Relaxed structures: Fm-3m BaF2(110) on I-42d CuBSe2(110)

4 cells of BaF2(110) on 3 of CuBSe2(110), with [001] along [1-11]; the film is strained by +4.9% and −4.1% in the plane and +0.1% along its normal. The learned potential PET-MAD placed the film on the substrate, for up to three pairs of terminations. DFT then relaxed up to 6 Å on each side of the interface, with the rest of the substrate held and the rest of the film rigid, and the same atoms of each slab alone.

The interface (30 B, 36 Ba, 30 Cu, 72 F and 60 Se atoms), relaxed in r2SCAN+rVV10:
228
Lattice="6.0952 0 0 1.4964 17.6979 0 0 0 51.2" pbc="T T F"
Se 5.229 0.95 6.681
Se 3.696 6.85 6.681
Se 2.163 12.749 6.681
Se 1.321 3.395 7.335
Se 5.883 9.294 7.335
Se 4.35 15.193 7.335
Cu 1.894 5.713 7.612
Cu 6.456 11.612 7.612
Cu 4.923 17.512 7.612
B 5.563 2.562 7.681
B 4.03 8.461 7.681
B 2.497 14.36 7.681
Cu 5.966 0.221 8.845
Cu 4.433 6.12 8.845
Cu 2.9 12.02 8.845
Se 4.337 3.617 8.877
Se 2.804 9.516 8.877
Se 7.366 15.415 8.877
B 2.36 2.938 9.056
B 0.827 8.837 9.056
B 5.389 14.736 9.056
Se 2.181 0.868 9.264
Se 0.648 6.767 9.264
Se 5.21 12.666 9.264
Se 1.467 3.819 10.756
Se 6.029 9.718 10.756
Se 4.496 15.617 10.756
Cu 5.363 2.962 10.938
B 1.508 5.894 10.935
Cu 3.83 8.861 10.938
B 6.07 11.793 10.935
Cu 2.297 14.76 10.938
B 4.537 17.693 10.935
Se 5.033 0.606 11.07
Se 3.499 6.506 11.07
Se 1.967 12.405 11.07
Se 1.989 0.601 12.614
Se 6.551 6.501 12.614
Se 5.018 12.4 12.614
B 0 0 12.786
Cu 2.281 2.95 12.786
B 4.562 5.899 12.786
Cu 0.748 8.849 12.786
B 3.029 11.799 12.786
Cu 5.31 14.748 12.786
Se 4.48 3.823 12.958
Se 2.947 9.722 12.958
Se 1.415 15.622 12.958
Se 5.247 0.873 14.479
Se 3.714 6.773 14.479
Se 2.181 12.672 14.479
Cu 3.048 0 14.651
B 5.329 2.95 14.651
Cu 1.515 5.899 14.651
B 3.796 8.849 14.651
Cu 6.077 11.799 14.651
B 2.263 14.748 14.651
Se 1.222 3.551 14.823
Se 5.785 9.45 14.823
Se 4.252 15.35 14.823
Se 4.27 3.551 16.343
Se 2.737 9.45 16.343
Se 7.299 15.35 16.343
Cu 0 0 16.515
B 2.281 2.95 16.515
Cu 4.562 5.899 16.515
B 0.748 8.849 16.515
Cu 3.029 11.799 16.515
B 5.31 14.748 16.515
Se 2.199 0.873 16.687
Se 0.666 6.773 16.687
Se 5.229 12.672 16.687
Se 1.433 3.823 18.208
Se 5.995 9.722 18.208
Se 4.462 15.622 18.208
B 3.048 0 18.38
Cu 5.329 2.95 18.38
B 1.515 5.899 18.38
Cu 3.796 8.849 18.38
B 6.077 11.799 18.38
Cu 2.263 14.748 18.38
Se 5.037 0.601 18.552
Se 3.503 6.501 18.552
Se 1.971 12.4 18.552
Se 1.985 0.598 20.087
Se 6.541 6.497 20.088
Se 5.014 12.389 20.112
Cu 2.3 2.958 20.245
B 4.551 5.879 20.227
B 3.011 11.781 20.236
Cu 5.329 14.748 20.24
B 7.584 17.676 20.227
Cu 6.843 8.856 20.25
Se 4.505 3.808 20.412
Se 2.952 9.71 20.404
Se 1.44 15.604 20.418
Se 5.253 0.865 21.9
Se 3.706 6.775 21.892
Se 2.167 12.662 21.92
B 5.416 2.946 22.099
B 3.857 8.848 22.089
B 2.339 14.741 22.117
Cu 2.933 0.255 22.302
Se 1.278 3.644 22.302
Cu 1.395 6.225 22.319
Se 5.805 9.563 22.283
Se 4.311 15.415 22.303
Cu 5.919 12.113 22.432
B 2.524 2.489 23.397
B 0.947 8.392 23.36
B 5.531 14.3 23.471
Cu 4.782 5.673 23.647
Cu 3.4 11.594 23.607
Cu 1.873 17.476 23.572
Se 4.36 3.343 23.827
Se 2.787 9.258 23.805
Se 1.299 15.145 23.852
Se 6.644 6.824 24.432
Se 2.219 0.905 24.452
Se 5.158 12.767 24.597
F 3.244 10.495 27.122
F 6.487 10.595 27.135
F 3.562 14.89 27.143
F 5.685 1.761 27.178
Ba 1.214 3.898 27.234
F 2.863 6.006 27.17
F 6.1 6.191 27.239
Ba 1.96 12.764 27.154
F 6.788 15.052 27.153
F 2.408 1.619 27.302
Ba 1.671 8.343 27.269
Ba 2.294 17.15 27.287
Ba 4.855 10.554 29.203
Ba 5.186 14.942 29.222
Ba 4.085 1.691 29.26
F 5.806 3.849 29.304
F 2.738 3.957 29.304
Ba 4.465 6.11 29.251
F 6.203 8.295 29.306
F 3.164 8.392 29.325
F 6.562 12.702 29.256
F 3.475 12.795 29.256
F 6.89 17.109 29.337
F 3.849 17.195 29.32
F 2.559 1.627 31.476
F 5.621 1.746 31.478
Ba 1.229 3.901 31.491
F 2.933 6.058 31.472
F 5.992 6.173 31.471
Ba 1.605 8.335 31.493
F 3.321 10.487 31.455
F 6.364 10.606 31.456
Ba 1.975 12.746 31.469
F 3.678 14.89 31.464
F 6.726 15.006 31.459
Ba 2.345 17.164 31.5
Ba 4.088 1.688 33.651
F 2.756 3.946 33.651
F 5.795 3.854 33.651
Ba 4.463 6.112 33.651
F 6.169 8.278 33.651
F 3.13 8.37 33.651
Ba 4.837 10.537 33.651
F 6.543 12.703 33.651
F 3.504 12.795 33.651
Ba 5.211 14.961 33.651
F 6.917 17.127 33.651
F 3.878 17.219 33.651
F 2.56 1.642 35.829
F 5.616 1.733 35.829
Ba 1.228 3.9 35.829
F 2.934 6.066 35.829
F 5.99 6.158 35.829
Ba 1.602 8.325 35.829
F 3.308 10.491 35.829
F 6.364 10.582 35.829
Ba 1.976 12.749 35.829
F 3.682 14.915 35.829
F 6.739 15.007 35.829
Ba 2.35 17.173 35.829
Ba 4.088 1.688 38.007
F 2.756 3.946 38.007
F 5.795 3.854 38.007
Ba 4.463 6.112 38.007
F 6.169 8.278 38.007
F 3.13 8.37 38.007
Ba 4.837 10.537 38.007
F 6.543 12.703 38.007
F 3.504 12.795 38.007
Ba 5.211 14.961 38.007
F 6.917 17.127 38.007
F 3.878 17.219 38.007
F 2.569 1.631 40.209
F 5.611 1.74 40.207
Ba 1.229 3.899 40.173
F 2.943 6.056 40.209
F 5.985 6.165 40.207
Ba 1.603 8.324 40.173
F 3.317 10.48 40.209
F 6.359 10.589 40.207
Ba 1.977 12.748 40.173
F 3.691 14.905 40.209
F 6.734 15.014 40.207
Ba 2.351 17.173 40.173
Ba 4.09 1.683 42.447
F 2.743 3.94 42.372
F 5.811 3.852 42.374
Ba 4.464 6.107 42.447
F 6.186 8.276 42.374
F 3.117 8.364 42.372
Ba 4.838 10.532 42.447
F 6.56 12.701 42.374
F 3.491 12.789 42.372
Ba 5.212 14.956 42.447
F 6.934 17.125 42.374
F 3.865 17.213 42.372
Ba 1.23 3.891 44.427
Ba 1.605 8.316 44.427
Ba 1.979 12.74 44.427
Ba 2.353 17.165 44.427
F 2.453 1.597 44.503
F 5.735 1.76 44.498
F 2.827 6.021 44.503
F 6.109 6.185 44.498
F 3.201 10.446 44.503
F 6.483 10.609 44.498
F 3.575 14.87 44.503
F 6.857 15.034 44.498

The strained slab of Fm-3m BaF2(110) alone (36 Ba and 72 F atoms), relaxed in r2SCAN+rVV10:
108
Lattice="6.0952 0 0 1.4964 17.6979 0 0 0 30.72" pbc="T T F"
F 2.456 1.598 6.686
F 5.738 1.761 6.689
F 2.83 6.024 6.683
F 6.112 6.183 6.693
F 3.204 10.447 6.686
F 6.486 10.611 6.689
F 3.576 14.87 6.683
F 6.859 15.034 6.694
Ba 1.232 3.892 6.761
Ba 1.609 8.318 6.76
Ba 1.981 12.741 6.763
Ba 2.353 17.164 6.76
Ba 4.093 1.687 8.741
Ba 4.466 6.107 8.742
Ba 4.843 10.534 8.742
Ba 5.211 14.956 8.742
F 2.746 3.943 8.818
F 5.812 3.85 8.817
F 6.19 8.279 8.816
F 3.122 8.364 8.818
F 6.561 12.701 8.819
F 3.494 12.79 8.82
F 6.932 17.128 8.816
F 3.864 17.211 8.818
F 2.571 1.633 10.984
F 5.613 1.741 10.988
Ba 1.231 3.9 11.019
F 2.943 6.056 10.987
F 5.986 6.165 10.985
Ba 1.604 8.324 11.018
F 3.319 10.48 10.987
F 6.361 10.591 10.988
Ba 1.979 12.748 11.021
F 3.691 14.904 10.987
F 6.733 15.017 10.986
Ba 2.352 17.171 11.018
Ba 4.09 1.688 13.184
F 2.757 3.946 13.184
F 5.796 3.855 13.185
Ba 4.464 6.113 13.184
F 6.17 8.279 13.185
F 3.131 8.371 13.184
Ba 4.838 10.537 13.184
F 6.544 12.704 13.185
F 3.506 12.795 13.184
Ba 5.212 14.962 13.184
F 6.918 17.128 13.185
F 3.88 17.22 13.184
F 2.561 1.642 15.363
F 5.618 1.734 15.362
Ba 1.23 3.901 15.363
F 2.936 6.067 15.363
F 5.992 6.159 15.362
Ba 1.604 8.325 15.363
F 3.31 10.491 15.363
F 6.366 10.583 15.362
Ba 1.978 12.75 15.363
F 3.684 14.916 15.363
F 6.74 15.007 15.362
Ba 2.352 17.174 15.363
Ba 4.09 1.688 17.541
F 2.757 3.946 17.54
F 5.796 3.855 17.541
Ba 4.464 6.113 17.541
F 6.17 8.279 17.541
F 3.131 8.371 17.54
Ba 4.838 10.537 17.541
F 6.544 12.704 17.541
F 3.506 12.795 17.54
Ba 5.212 14.962 17.541
F 6.918 17.128 17.541
F 3.88 17.22 17.54
F 2.57 1.632 19.742
F 5.613 1.741 19.741
Ba 1.23 3.9 19.706
F 2.945 6.056 19.742
F 5.987 6.165 19.741
Ba 1.604 8.324 19.706
F 3.319 10.481 19.742
F 6.361 10.59 19.741
Ba 1.978 12.749 19.706
F 3.693 14.905 19.742
F 6.735 15.014 19.741
Ba 2.353 17.173 19.706
F 2.744 3.94 21.905
F 5.813 3.852 21.908
F 6.187 8.277 21.908
F 3.118 8.365 21.905
F 6.561 12.701 21.908
F 3.492 12.789 21.905
F 6.935 17.126 21.908
F 3.866 17.214 21.905
Ba 4.091 1.684 21.981
Ba 4.466 6.108 21.981
Ba 4.84 10.533 21.981
Ba 5.214 14.957 21.981
F 2.455 1.597 24.037
F 5.737 1.761 24.032
Ba 1.232 3.892 23.96
F 2.829 6.022 24.037
F 6.111 6.185 24.032
Ba 1.606 8.316 23.96
F 3.203 10.446 24.037
F 6.485 10.61 24.032
Ba 1.98 12.741 23.96
F 3.577 14.871 24.037
F 6.859 15.034 24.032
Ba 2.354 17.165 23.96
